Relaxed crystal structures

SrSbSe2F (P4/nmm), relaxed in rev-vdW-DF2:
{"group": "P4/nmm", "origin": 2, "cell": {"a": 4.11, "c": 14.331}, "sites": [["Sr", "2c", 0.25, 0.25, 0.0995], ["Sb", "2c", 0.25, 0.25, 0.6307], ["Se", "2c", 0.25, 0.25, 0.3917], ["Se", "2c", 0.25, 0.25, 0.809], ["F", "2a", 0.75, 0.25, 0]]}

SrBiS2F (P4/nmm), relaxed in rev-vdW-DF2:
{"group": "P4/nmm", "origin": 2, "cell": {"a": 4.044, "c": 13.97}, "sites": [["Sr", "2c", 0.25, 0.25, 0.1035], ["Bi", "2c", 0.25, 0.25, 0.6306], ["S", "2c", 0.25, 0.25, 0.3918], ["S", "2c", 0.25, 0.25, 0.81], ["F", "2a", 0.75, 0.25, 0]]}

SrBiO2I (Cmcm), relaxed in rev-vdW-DF2:
{"group": "Cmcm", "cell": {"a": 5.896, "b": 13.489, "c": 5.789}, "sites": [["Sr", "4c", 0, 0.0941, 0.25], ["Bi", "4c", 0, 0.4249, 0.25], ["O", "8e", 0.267, 0, 0], ["I", "4c", 0, 0.7548, 0.25]]}

TlSrI3 (Cmcm), relaxed in rev-vdW-DF2:
{"group": "Cmcm", "cell": {"a": 4.7, "b": 15.147, "c": 11.906}, "sites": [["Tl", "4c", 0, 0.2499, 0.25], ["Sr", "4a", 0, 0, 0], ["I", "4c", 0, 0.917, 0.25], ["I", "8f", 0, 0.3571, 0.5595]]}

SrBiO2Br (Cmcm), relaxed in rev-vdW-DF2:
{"group": "Cmcm", "cell": {"a": 5.794, "b": 12.79, "c": 5.697}, "sites": [["Sr", "4c", 0, 0.1037, 0.25], ["Bi", "4c", 0, 0.4199, 0.25], ["O", "8e", 0.2652, 0, 0], ["Br", "4c", 0, 0.7549, 0.25]]}

SrBiO2Cl (Cmcm), relaxed in rev-vdW-DF2:
{"group": "Cmcm", "cell": {"a": 5.726, "b": 12.391, "c": 5.634}, "sites": [["Sr", "4c", 0, 0.1101, 0.25], ["Bi", "4c", 0, 0.4167, 0.25], ["O", "8e", 0.264, 0, 0], ["Cl", "4c", 0, 0.7551, 0.25]]}

SrInCl3 (Cmcm), relaxed in rev-vdW-DF2:
{"group": "Cmcm", "cell": {"a": 4.297, "b": 13.427, "c": 10.623}, "sites": [["Sr", "4a", 0, 0, 0], ["In", "4c", 0, 0.2554, 0.25], ["Cl", "4c", 0, 0.9206, 0.25], ["Cl", "8f", 0, 0.3617, 0.5505]]}

SrSbO2Cl (Cmcm), relaxed in rev-vdW-DF2:
{"group": "Cmcm", "cell": {"a": 5.663, "b": 12.088, "c": 5.486}, "sites": [["Sr", "4c", 0, 0.121, 0.25], ["Sb", "4c", 0, 0.4228, 0.25], ["O", "8e", 0.2722, 0, 0], ["Cl", "4c", 0, 0.7558, 0.25]]}

TlSrBr3 (Cmcm), relaxed in rev-vdW-DF2:
{"group": "Cmcm", "cell": {"a": 4.448, "b": 14.127, "c": 11.169}, "sites": [["Tl", "4c", 0, 0.2521, 0.25], ["Sr", "4a", 0, 0, 0], ["Br", "4c", 0, 0.9214, 0.25], ["Br", "8f", 0, 0.3593, 0.5557]]}

TlSrCl3 (Cmcm), relaxed in rev-vdW-DF2:
{"group": "Cmcm", "cell": {"a": 4.281, "b": 13.503, "c": 10.647}, "sites": [["Tl", "4c", 0, 0.2536, 0.25], ["Sr", "4a", 0, 0, 0], ["Cl", "4c", 0, 0.9239, 0.25], ["Cl", "8f", 0, 0.362, 0.5532]]}

SrSeO3 (P21/m), relaxed in rev-vdW-DF2:
{"group": "P2_1/m", "cell": {"a": 4.456, "b": 5.502, "c": 6.567, "beta": 107.46}, "sites": [["Sr", "2e", 0.157, 0.25, 0.3028], ["Se", "2e", 0.4352, 0.25, 0.8451], ["O", "2e", 0.8374, 0.25, 0.8931], ["O", "4f", 0.3235, 0.008, 0.6707]]}
